Relaxed surfaces of BaSrZnWO6 (F-43m)

Miller indices refer to the conventional cell with roughly a = 8.2 Å. A slab's termination, or an adsorbate's site, needn't be the most stable one. Unless it was free, the lattice is the bulk crystal's, which may come from another functional.

A (100) slab (6 Ba, 36 O, 6 Sr, 6 W and 6 Zn atoms), relaxed in r2SCAN+rVV10 with the first 28 atoms held:
60
Lattice="8.0102 0 0 0 8.0102 0 0 0 27.8153" pbc="T T F"
O 6.008 2.003 11.82
O 2.003 6.008 11.82
Sr 0 0 11.905
Ba 4.005 0 11.905
Ba 0 4.005 11.905
Sr 4.005 4.005 11.905
O 2.003 2.003 11.99
O 6.008 6.008 11.99
O 2.003 0.085 13.908
O 0.085 2.003 13.908
W 2.003 2.003 13.908
O 3.92 2.003 13.908
Zn 6.008 2.003 13.908
O 2.003 3.92 13.908
O 6.008 4.09 13.908
Zn 2.003 6.008 13.908
O 4.09 6.008 13.908
W 6.008 6.008 13.908
O 7.925 6.008 13.908
O 6.008 7.925 13.908
O 2.003 2.003 15.825
O 6.008 6.008 15.825
Ba 0 0 15.91
Sr 4.005 0 15.91
Sr 0 4.005 15.91
Ba 4.005 4.005 15.91
O 6.008 2.003 15.995
O 2.003 6.008 15.995
O 5.922 1.733 8.03
O 2.088 6.277 8.03
Ba 0 0 8.166
Sr 4.005 0 8.424
W 5.99 2.15 9.817
W 2.02 5.86 9.817
O 1.995 0.059 9.854
O 7.899 1.944 9.904
O 2.026 4.037 9.875
O 5.984 3.973 9.875
O 0.111 6.066 9.904
O 6.015 7.951 9.854
O 4.082 1.969 9.951
O 3.928 6.041 9.951
Zn 1.991 2.035 10.053
Zn 6.02 5.976 10.053
Zn 1.991 1.97 17.762
Zn 6.02 6.04 17.762
O 5.984 0.032 17.941
O 4.082 2.036 17.864
O 7.899 2.061 17.911
O 0.111 5.949 17.911
O 3.928 5.974 17.864
O 2.026 7.978 17.941
W 5.99 1.855 17.998
O 1.995 3.946 17.962
O 6.015 4.064 17.962
W 2.02 6.156 17.998
Sr 4.005 4.005 19.391
Ba 0 4.005 19.649
O 5.922 2.272 19.785
O 2.088 5.738 19.785

A (100) slab (3 Ba, 18 O, 3 Sr, 3 W and 3 Zn atoms), relaxed in r2SCAN+rVV10 with the first 10 atoms held:
30
Lattice="5.6641 0 0 0 5.6641 0 0 0 25.8975" pbc="T T F"
O 0 2.832 11.905
Ba 0 0 11.99
Sr 2.832 2.832 11.99
O 2.832 0 12.075
W 2.832 0 13.992
O 1.476 1.356 13.992
O 4.188 1.356 13.992
Zn 0 2.832 13.992
O 1.476 4.308 13.992
O 4.188 4.308 13.992
O 2.832 0 7.825
O 0 2.832 8.046
Ba 2.832 2.832 7.978
Sr 0 0 8.252
Zn 2.832 0 9.819
O 1.353 1.481 9.979
O 4.311 1.481 9.979
W 0 2.832 9.98
O 1.353 4.183 9.979
O 4.311 4.183 9.979
O 2.832 0 15.93
O 0 2.832 16.036
Ba 2.832 2.832 16.047
Sr 0 0 16.149
W 0 2.832 17.853
Zn 2.832 0 17.983
O 1.32 1.491 18.008
O 4.344 1.491 18.008
O 1.32 4.173 18.008
O 4.344 4.173 18.008

A (100) slab (10 Ba, 60 O, 10 Sr, 10 W and 10 Zn atoms), relaxed in r2SCAN+rVV10 with the first 28 atoms held:
100
Lattice="8.0102 0 0 0 8.0102 0 0 0 35.8255" pbc="T T F"
O 2.003 2.003 15.825
O 6.008 6.008 15.825
Ba 0 0 15.91
Sr 4.005 0 15.91
Sr 0 4.005 15.91
Ba 4.005 4.005 15.91
O 6.008 2.003 15.995
O 2.003 6.008 15.995
O 6.008 0.085 17.913
Zn 2.003 2.003 17.913
O 4.09 2.003 17.913
W 6.008 2.003 17.913
O 7.925 2.003 17.913
O 6.008 3.92 17.913
O 2.003 4.09 17.913
O 0.085 6.008 17.913
W 2.003 6.008 17.913
O 3.92 6.008 17.913
Zn 6.008 6.008 17.913
O 2.003 7.925 17.913
O 6.008 2.003 19.831
O 2.003 6.008 19.831
Sr 0 0 19.915
Ba 4.005 0 19.915
Ba 0 4.005 19.915
Sr 4.005 4.005 19.915
O 2.003 2.003 20
O 6.008 6.008 20
O 5.911 1.711 7.972
O 2.099 6.299 7.972
Ba 0 0 8.107
Sr 4.005 0 8.392
O 1.983 0.074 9.818
O 7.901 1.956 9.837
W 5.99 2.159 9.751
O 2.031 4.032 9.82
O 5.979 3.979 9.82
W 2.02 5.851 9.751
O 0.109 6.054 9.837
O 6.028 7.936 9.818
O 4.084 1.965 9.916
O 3.926 6.045 9.916
Zn 1.996 2.036 10.045
Zn 6.014 5.974 10.045
O 6.025 1.969 11.715
O 1.985 6.041 11.715
Sr 0 0 11.805
Ba 4.005 0 11.903
Ba 0 4.005 11.883
Sr 4.005 4.005 11.894
O 2 2.07 12.008
O 6.01 5.94 12.008
O 1.992 0.096 13.886
O 0.083 2.023 13.912
W 1.997 2.01 13.923
O 3.92 1.998 13.905
Zn 6.01 1.995 13.852
O 2.008 3.935 13.913
O 6.002 4.075 13.913
Zn 2 6.015 13.852
O 4.09 6.013 13.905
W 6.013 6.001 13.923
O 7.927 5.988 13.912
O 6.018 7.914 13.886
O 2.008 0.07 21.912
O 0.083 1.982 21.914
W 1.997 1.995 21.902
O 3.92 2.008 21.92
O 1.992 3.909 21.939
O 6.018 4.102 21.939
O 4.09 6.003 21.92
W 6.013 6.015 21.902
O 7.927 6.028 21.914
O 6.002 7.94 21.912
Zn 6.01 2.01 21.973
Zn 2 6 21.973
O 2 1.935 23.817
O 6.01 6.075 23.817
Ba 0 0 23.943
Sr 4.005 0 23.931
Ba 4.005 4.005 23.923
Sr 0 4.005 24.021
O 6.025 2.036 24.11
O 1.985 5.974 24.11
Zn 1.996 1.969 25.781
Zn 6.014 6.041 25.781
O 4.084 2.04 25.91
O 3.926 5.97 25.91
O 5.979 0.026 26.005
O 7.901 2.049 25.988
O 1.983 3.931 26.008
O 6.028 4.079 26.008
O 0.109 5.961 25.988
O 2.031 7.984 26.005
W 5.99 1.846 26.075
W 2.02 6.165 26.075
Sr 4.005 4.005 27.434
Ba 0 4.005 27.718
O 5.911 2.294 27.854
O 2.099 5.716 27.854
